Relaxed surfaces of HgCd3Te4 (P-43m)

Miller indices refer to the conventional cell with roughly a = 6.6 Å. A slab's termination, or an adsorbate's site, needn't be the most stable one. Unless it was free, the lattice is the bulk crystal's, which may come from another functional.

A (100) slab (9 Cd, 3 Hg and 12 Te atoms), relaxed in r2SCAN+rVV10 with the first 10 atoms held:
24
Lattice="6.5193 0 0 0 6.5193 0 0 0 33.9378" pbc="T T F"
Hg 0 0 13.709
Cd 3.26 3.26 13.709
Te 1.634 1.634 15.343
Te 4.885 4.885 15.343
Cd 3.26 0 16.969
Cd 0 3.26 16.969
Te 4.885 1.634 18.595
Te 1.634 4.885 18.595
Hg 0 0 20.229
Cd 3.26 3.26 20.229
Hg 0 0 8.599
Te 1.859 1.859 8.732
Te 4.66 4.66 8.732
Cd 3.26 0 10.424
Cd 0 3.26 10.424
Te 4.896 1.624 12.072
Te 1.624 4.896 12.072
Te 1.646 1.646 21.866
Te 4.873 4.873 21.866
Cd 3.26 0 23.519
Cd 0 3.26 23.519
Te 5.124 1.396 25.199
Te 1.396 5.124 25.199
Cd 3.26 3.26 25.251

A (110) slab (15 Cd, 5 Hg and 20 Te atoms), relaxed in r2SCAN+rVV10 with the first 16 atoms held:
40
Lattice="6.5193 0 0 0 9.2196 0 0 0 35.1301" pbc="T T F"
Cd 0 0 14.111
Te 4.885 2.299 14.111
Hg 0 4.61 14.111
Te 4.885 6.921 14.111
Te 1.634 0 16.41
Cd 3.26 2.305 16.416
Te 1.634 4.61 16.421
Cd 3.26 6.915 16.416
Hg 0 0 18.72
Te 4.885 2.311 18.72
Cd 0 4.61 18.72
Te 4.885 6.909 18.72
Te 1.634 0 21.031
Cd 3.26 2.305 21.025
Te 1.634 4.61 21.019
Cd 3.26 6.915 21.025
Te 1.489 0 6.927
Te 1.473 4.61 6.98
Cd 2.773 2.304 7.796
Cd 2.773 6.915 7.796
Hg 0.086 0 9.333
Cd 0.012 4.61 9.372
Te 4.905 2.294 9.557
Te 4.905 6.926 9.557
Te 1.596 0 11.775
Cd 3.231 2.306 11.841
Te 1.595 4.61 11.759
Cd 3.231 6.914 11.841
Cd 6.494 0 23.296
Hg 6.465 4.61 23.274
Te 4.844 2.293 23.371
Te 4.844 6.927 23.371
Te 1.651 0 25.575
Te 1.652 4.61 25.565
Cd 3.288 2.306 25.774
Cd 3.288 6.914 25.774
Hg 6.016 0 27.327
Cd 6.039 4.61 27.319
Te 4.741 2.313 28.166
Te 4.741 6.907 28.166
